Relaxed crystal structures

Mn3TeO6 (P21/c), relaxed in r2SCAN:
{"group": "P2_1/n", "cell": {"a": 5.286, "b": 5.413, "c": 7.835, "beta": 89.5}, "sites": [["Mn", "4e", 0.9888, 0.0457, 0.2377], ["Mn", "2c", 0.5, 0, 0.5], ["Te", "2b", 0.5, 0, 0], ["O", "4e", 0.1273, 0.419, 0.2721], ["O", "4e", 0.6672, 0.2941, 0.0846], ["O", "4e", 0.6942, 0.3227, 0.4485]]}

LaMn2PdO6 (Immm), relaxed in r2SCAN:
{"group": "Immm", "cell": {"a": 7.469, "b": 8.101, "c": 7.214}, "sites": [["La", "2a", 0, 0, 0], ["La", "2d", 0.5, 0, 0.5], ["Pd", "2c", 0.5, 0.5, 0], ["Pd", "2b", 0, 0.5, 0.5], ["Mn", "8k", 0.25, 0.25, 0.25], ["O", "8l", 0, 0.176, 0.2958], ["O", "8m", 0.3098, 0, 0.2069], ["O", "8n", 0.1904, 0.2613, 0]]}

YMn2PdO6 (Cmmm), relaxed in r2SCAN:
{"group": "Cmmm", "cell": {"a": 7.047, "b": 9.938, "c": 3.195}, "sites": [["Pd", "2a", 0, 0, 0], ["Y", "2b", 0.5, 0, 0], ["Mn", "4f", 0.25, 0.25, 0.5], ["O", "8p", 0.2089, 0.1319, 0], ["O", "4j", 0, 0.3337, 0.5]]}

SrMn6PdO12 (Immm), relaxed in r2SCAN:
{"group": "Immm", "cell": {"a": 7.029, "b": 10.053, "c": 6.066}, "sites": [["Mn", "2a", 0, 0, 0], ["Sr", "2b", 0, 0.5, 0.5], ["Pd", "2c", 0.5, 0.5, 0], ["Mn", "2d", 0.5, 0, 0.5], ["Mn", "8k", 0.25, 0.25, 0.25], ["O", "8n", 0.1926, 0.1311, 0], ["O", "8n", 0.2952, 0.3675, 0], ["O", "8l", 0, 0.3231, 0.2356]]}

YNiMn2O6 (Immm), relaxed in r2SCAN:
{"group": "Immm", "cell": {"a": 7.652, "b": 7.499, "c": 7.067}, "sites": [["Y", "2a", 0, 0, 0], ["Y", "2d", 0.5, 0, 0.5], ["Ni", "2c", 0.5, 0.5, 0], ["Ni", "2b", 0, 0.5, 0.5], ["Mn", "8k", 0.25, 0.25, 0.25], ["O", "8l", 0, 0.1715, 0.3098], ["O", "8m", 0.3213, 0, 0.213], ["O", "8n", 0.1744, 0.2567, 0]]}

TlNiMn2O6 (Immm), relaxed in r2SCAN:
{"group": "Immm", "cell": {"a": 7.752, "b": 7.306, "c": 7.192}, "sites": [["Tl", "2a", 0, 0, 0], ["Tl", "2d", 0.5, 0, 0.5], ["Ni", "2c", 0.5, 0.5, 0], ["Ni", "2b", 0, 0.5, 0.5], ["Mn", "8k", 0.25, 0.25, 0.25], ["O", "8l", 0, 0.175, 0.3151], ["O", "8m", 0.3246, 0, 0.2114], ["O", "8n", 0.1776, 0.2568, 0]]}

LaNiMn2O6 (Immm), relaxed in r2SCAN:
{"group": "Immm", "cell": {"a": 7.642, "b": 7.792, "c": 7.134}, "sites": [["La", "2a", 0, 0, 0], ["La", "2d", 0.5, 0, 0.5], ["Ni", "2c", 0.5, 0.5, 0], ["Ni", "2b", 0, 0.5, 0.5], ["Mn", "8k", 0.25, 0.25, 0.25], ["O", "8l", 0, 0.1739, 0.3114], ["O", "8m", 0.3129, 0, 0.2063], ["O", "8n", 0.1881, 0.2599, 0]]}

YNiMn2O6 (Immm), relaxed in r2SCAN+U:
{"group": "Immm", "cell": {"a": 7.653, "b": 7.535, "c": 7.085}, "sites": [["Y", "2a", 0, 0, 0], ["Y", "2d", 0.5, 0, 0.5], ["Ni", "2c", 0.5, 0.5, 0], ["Ni", "2b", 0, 0.5, 0.5], ["Mn", "8k", 0.25, 0.25, 0.25], ["O", "8l", 0, 0.1726, 0.3069], ["O", "8m", 0.3203, 0, 0.2138], ["O", "8n", 0.1749, 0.2574, 0]]}

YMn2PdO6 (Immm), relaxed in r2SCAN:
{"group": "Immm", "cell": {"a": 7.444, "b": 7.791, "c": 7.153}, "sites": [["Y", "2a", 0, 0, 0], ["Y", "2d", 0.5, 0, 0.5], ["Pd", "2c", 0.5, 0.5, 0], ["Pd", "2b", 0, 0.5, 0.5], ["Mn", "8k", 0.25, 0.25, 0.25], ["O", "8l", 0, 0.1717, 0.2897], ["O", "8m", 0.316, 0, 0.213], ["O", "8n", 0.181, 0.2613, 0]]}
